Relaxed crystal structures

Tl2SeBr4Cl2 (I4/mmm), relaxed in r2SCAN+rVV10:
{"group": "I4/mmm", "cell": {"a": 7.264, "c": 9.838}, "sites": [["Tl", "4d", 0, 0.5, 0.25], ["Se", "2a", 0, 0, 0], ["Br", "8h", 0.2503, 0.2503, 0], ["Cl", "4e", 0, 0, 0.2444]]}

Tl5Se2Cl (P4/ncc), relaxed in r2SCAN+rVV10:
{"group": "P4/ncc", "origin": 2, "cell": {"a": 8.562, "c": 12.789}, "sites": [["Tl", "4c", 0.25, 0.25, 0.298], ["Tl", "16g", 0.4134, 0.8813, 0.3974], ["Se", "8f", 0.4087, 0.5913, 0.25], ["Cl", "4c", 0.25, 0.25, 0.0495]]}

RhSeCl (P63mc), relaxed in r2SCAN+rVV10:
{"group": "P6_3mc", "cell": {"a": 3.498, "c": 11.79}, "sites": [["Rh", "2b", "1/3", "2/3", 0], ["Se", "2a", 0, 0, 0.1098], ["Cl", "2b", "1/3", "2/3", 0.3721]]}

TlPbSeCl (P4/mmm), relaxed in r2SCAN+rVV10:
{"group": "P4/mmm", "cell": {"a": 4.366, "c": 6.334}, "sites": [["Pb", "1a", 0, 0, 0], ["Se", "1c", 0.5, 0.5, 0], ["Tl", "1d", 0.5, 0.5, 0.5], ["Cl", "1b", 0, 0, 0.5]]}

Pb4Se3Cl2 (P-3m1), relaxed in r2SCAN+rVV10:
{"group": "P-3m1", "cell": {"a": 4.34, "c": 16.272}, "sites": [["Se", "1a", 0, 0, 0], ["Pb", "2d", "1/3", "2/3", 0.1092], ["Se", "2d", "2/3", "1/3", 0.2184], ["Pb", "2c", 0, 0, 0.3285], ["Cl", "2d", "1/3", "2/3", 0.4185]]}

Sn4Se3Cl2 (P-3m1), relaxed in r2SCAN+rVV10:
{"group": "P-3m1", "cell": {"a": 4.231, "c": 16.117}, "sites": [["Se", "1a", 0, 0, 0], ["Sn", "2d", "1/3", "2/3", 0.1079], ["Se", "2d", "2/3", "1/3", 0.2162], ["Sn", "2c", 0, 0, 0.3248], ["Cl", "2d", "1/3", "2/3", 0.4162]]}

Cd4AsSe2Cl (Pmn21), relaxed in r2SCAN:
{"group": "Pmn2_1", "cell": {"a": 8.602, "b": 7.651, "c": 7.087}, "sites": [["Cd", "4b", 0.2724, 0.3276, 0.368], ["Cd", "2a", 0, 0.8129, 0.3483], ["Cd", "2a", 0, 0.1754, 0.8881], ["As", "2a", 0, 0.8557, -0.0093], ["Se", "4b", 0.2528, 0.346, -0.0069], ["Cl", "2a", 0, 0.1696, 0.4934]]}

Cd3AsSeCl (Cm), relaxed in r2SCAN:
{"group": "Im", "cell": {"a": 13.451, "b": 4.487, "c": 5.806, "beta": 90.03}, "sites": [["As", "2a", 0, 0, 0], ["Se", "2a", 0.3271, 0, -0.0139], ["Cl", "2a", 0.6724, 0, -0.0133], ["Cd", "2a", 0.487, 0, 0.7073], ["Cd", "2a", 0.8498, 0, 0.7275], ["Cd", "2a", 0.1583, 0, 0.7624]]}

Cd4AsSe2Cl (Pm), relaxed in r2SCAN+rVV10:
{"group": "Pm", "cell": {"a": 7.281, "b": 4.433, "c": 7.419, "beta": 106.97}, "sites": [["As", "1a", 0, 0, 0], ["Cl", "1b", 0.485, 0.5, -0.0008], ["Se", "1b", -0.045, 0.5, 0.4929], ["Se", "1a", 0.4439, 0, 0.4939], ["Cd", "1b", 0.0694, 0.5, 0.8669], ["Cd", "1a", 0.6397, 0, 0.8531], ["Cd", "1a", 0.0545, 0, 0.3545], ["Cd", "1b", 0.581, 0.5, 0.3839]]}

Cd4AsSe2Cl (Pm), relaxed in r2SCAN+rVV10:
{"group": "Pm", "cell": {"a": 8.885, "b": 4.445, "c": 5.784, "beta": 89.97}, "sites": [["As", "1a", 0, 0, 0], ["Cl", "1b", 0.2617, 0.5, 0.4825], ["Se", "1a", 0.4965, 0, -0.0296], ["Se", "1b", 0.7381, 0.5, 0.4933], ["Cd", "1b", 0.975, 0.5, 0.2106], ["Cd", "1a", 0.2361, 0, 0.7594], ["Cd", "1b", 0.51, 0.5, 0.2136], ["Cd", "1a", 0.7646, 0, 0.7415]]}

KSnSeCl (Pmn21), relaxed in r2SCAN+rVV10:
{"group": "Pmn2_1", "cell": {"a": 4.266, "b": 12.273, "c": 4.427}, "sites": [["Sn", "2a", 0, 0.1163, 0.045], ["Se", "2a", 0, 0.8938, 0.1313], ["Cl", "2a", 0, 0.3776, -0.1549], ["K", "2a", 0, 0.6306, -0.1515]]}

Na2SnSeCl2 (P4/nmm), relaxed in r2SCAN+rVV10:
{"group": "P4/nmm", "origin": 2, "cell": {"a": 4.133, "c": 17.305}, "sites": [["Na", "2c", 0.25, 0.25, 0.0787], ["Na", "2c", 0.25, 0.25, 0.762], ["Sn", "2c", 0.25, 0.25, 0.4201], ["Se", "2c", 0.25, 0.25, 0.5846], ["Cl", "2c", 0.25, 0.25, 0.2368], ["Cl", "2c", 0.25, 0.25, 0.9205]]}

Na2GeSeCl2 (Pmn21), relaxed in r2SCAN+rVV10:
{"group": "Pmn2_1", "cell": {"a": 3.941, "b": 17.149, "c": 4.018}, "sites": [["Ge", "2a", 0, 0.071, 0.045], ["Se", "2a", 0, 0.9222, 0.1109], ["Cl", "2a", 0, 0.257, 0.0179], ["Na", "2a", 0, 0.4189, 0.0169], ["Cl", "2a", 0, 0.5807, 0.017], ["Na", "2a", 0, 0.7418, 0.0169]]}

Na2GeSeCl2 (Pmn21), relaxed in r2SCAN+rVV10:
{"group": "Pmn2_1", "cell": {"a": 3.936, "b": 33.988, "c": 4.023}, "sites": [["Ge", "2a", 0, 0.1207, 0.045], ["Se", "2a", 0, 0.0447, 0.1087], ["Ge", "2a", 0, 0.9527, 0.0429], ["Se", "2a", 0, 0.8762, 0.1151], ["Cl", "2a", 0, 0.2143, 0.0325], ["Na", "2a", 0, 0.2959, 0.0328], ["Cl", "2a", 0, 0.3776, 0.0332], ["Na", "2a", 0, 0.4592, 0.0333], ["Cl", "2a", 0, 0.5408, 0.0333], ["Na", "2a", 0, 0.6224, 0.0332], ["Cl", "2a", 0, 0.7039, 0.0328], ["Na", "2a", 0, 0.7852, 0.0314]]}

Na2GeSeCl2 (P21/m), relaxed in r2SCAN+rVV10:
{"group": "P2_1/m", "cell": {"a": 33.941, "b": 3.944, "c": 4.044, "beta": 91}, "sites": [["Ge", "2e", 0.0469, 0.25, 0.1318], ["Se", "2e", 0.0462, 0.75, 0.5531], ["Ge", "2e", 0.1207, 0.75, 0.6319], ["Se", "2e", 0.122, 0.25, 0.0606], ["Cl", "2e", 0.2144, 0.75, 0.7112], ["Na", "2e", 0.2145, 0.25, 0.2113], ["Na", "2e", 0.296, 0.75, 0.7224], ["Cl", "2e", 0.296, 0.25, 0.2224], ["Cl", "2e", 0.3776, 0.75, 0.7335], ["Na", "2e", 0.3776, 0.25, 0.2335], ["Na", "2e", 0.4592, 0.75, 0.7445], ["Cl", "2e", 0.4592, 0.25, 0.2445]]}
